Relaxed structures: Fm-3m SrS(100) on F-43m NbRuSb(110)

3 cells of SrS(100) on 2 of NbRuSb(110), with [011] along [1-10]; the film is strained by +2.1% and −3.8% in the plane and +0.5% along its normal. The learned potential PET-MAD placed the film on the substrate, for up to three pairs of terminations. DFT then relaxed up to 6 Å on each side of the interface, with the rest of the substrate held and the rest of the film rigid, and the same atoms of each slab alone.

The interface (22 Nb, 22 Ru, 18 S, 22 Sb and 18 Sr atoms), relaxed in r2SCAN+rVV10:
102
Lattice="4.3486 0 0 0 12.2998 0 0 0 53.76" pbc="T T F"
Sb 4.347 3.187 6.971
Sb 4.347 9.337 6.971
Nb 0 0.055 7.258
Ru 2.178 1.536 7.281
Nb 0 6.205 7.258
Ru 2.178 7.686 7.281
Nb 2.175 3.064 9.227
Nb 2.175 9.214 9.227
Ru 0 4.665 9.286
Ru 0 10.815 9.286
Sb 2.175 6.14 9.352
Sb 2.175 12.29 9.352
Sb 0 3.084 11.445
Sb 0 9.234 11.445
Nb 0 0.014 11.489
Ru 2.173 1.543 11.489
Nb 0 6.164 11.489
Ru 2.173 7.693 11.489
Sb 2.174 0 13.636
Nb 2.174 3.075 13.636
Ru 0 4.612 13.636
Sb 2.174 6.15 13.636
Nb 2.174 9.225 13.636
Ru 0 10.762 13.636
Nb 0 0 15.81
Ru 2.174 1.538 15.81
Sb 0 3.075 15.81
Nb 0 6.15 15.81
Ru 2.174 7.687 15.81
Sb 0 9.225 15.81
Sb 2.174 0 17.985
Nb 2.174 3.075 17.985
Ru 0 4.612 17.985
Sb 2.174 6.15 17.985
Nb 2.174 9.225 17.985
Ru 0 10.762 17.985
Nb 0 0 20.159
Ru 2.174 1.538 20.159
Sb 0 3.075 20.159
Nb 0 6.15 20.159
Ru 2.174 7.687 20.159
Sb 0 9.225 20.159
Sb 2.174 0 22.333
Nb 2.174 3.075 22.333
Ru 0 4.612 22.333
Sb 2.174 6.15 22.333
Nb 2.174 9.225 22.333
Ru 0 10.762 22.333
Ru 2.174 1.532 24.493
Sb 0 3.073 24.487
Nb 0 6.165 24.499
Ru 2.174 7.691 24.51
Sb 0 9.23 24.522
Nb 0 12.291 24.505
Nb 2.173 3.061 26.646
Ru 4.348 4.647 26.638
Sb 2.174 12.229 26.63
Sb 2.173 6.118 26.658
Ru 4.348 10.765 26.689
Nb 2.173 9.191 26.757
Ru 2.174 1.544 28.647
Sb 4.348 3.144 28.777
Ru 2.173 7.632 28.765
Nb 4.347 0.167 28.861
Nb 4.347 6.157 28.91
Sb 4.347 9.349 28.977
S 4.343 0.71 31.463
Sr 2.169 3.035 31.532
S 4.343 5.244 31.497
Sr 2.168 10.952 31.627
Sr 2.168 7.23 31.855
S 4.342 9.089 32.164
S 2.167 2.963 34.565
Sr 4.341 0.874 34.653
Sr 4.341 5.032 34.708
S 2.167 7.017 34.834
S 2.167 11.199 34.769
Sr 4.341 9.13 34.909
S 4.341 0.907 37.779
Sr 2.167 2.957 37.779
S 4.341 5.007 37.779
Sr 2.167 7.057 37.779
S 4.341 9.107 37.779
Sr 2.167 11.157 37.779
Sr 4.341 0.907 40.805
S 2.167 2.957 40.805
Sr 4.341 5.007 40.805
S 2.167 7.057 40.805
Sr 4.341 9.107 40.805
S 2.167 11.157 40.805
S 4.345 0.912 43.815
Sr 2.171 2.961 43.832
S 4.345 5.012 43.815
Sr 2.171 7.061 43.832
S 4.345 9.112 43.815
Sr 2.171 11.161 43.832
Sr 4.345 0.91 46.78
S 2.17 2.961 46.826
Sr 4.345 5.01 46.78
S 2.17 7.061 46.826
Sr 4.345 9.11 46.78
S 2.17 11.161 46.826

The strained slab of Fm-3m SrS(100) alone (18 S and 18 Sr atoms), relaxed in r2SCAN+rVV10:
36
Lattice="4.3486 0 0 0 12.2998 0 0 0 28.8" pbc="T T F"
S 4.337 0.892 6.866
Sr 2.164 2.941 6.912
S 4.336 4.988 6.865
Sr 2.164 7.039 6.912
S 4.338 9.091 6.864
Sr 2.164 11.14 6.91
Sr 4.336 0.889 9.861
S 2.161 2.94 9.879
Sr 4.334 4.989 9.861
S 2.159 7.041 9.879
Sr 4.335 9.089 9.861
S 2.16 11.14 9.877
S 4.336 0.888 12.889
Sr 2.161 2.938 12.889
S 4.336 4.988 12.889
Sr 2.161 7.038 12.889
S 4.336 9.088 12.889
Sr 2.161 11.138 12.889
Sr 4.336 0.888 15.916
S 2.161 2.938 15.916
Sr 4.336 4.988 15.916
S 2.161 7.038 15.916
Sr 4.336 9.088 15.916
S 2.161 11.138 15.916
S 4.339 0.894 18.926
Sr 2.166 2.942 18.943
S 4.339 4.994 18.926
Sr 2.166 7.042 18.943
S 4.339 9.093 18.926
Sr 2.166 11.142 18.943
Sr 4.339 0.891 21.891
S 2.164 2.942 21.936
Sr 4.339 4.991 21.891
S 2.164 7.043 21.936
Sr 4.339 9.091 21.891
S 2.164 11.142 21.936
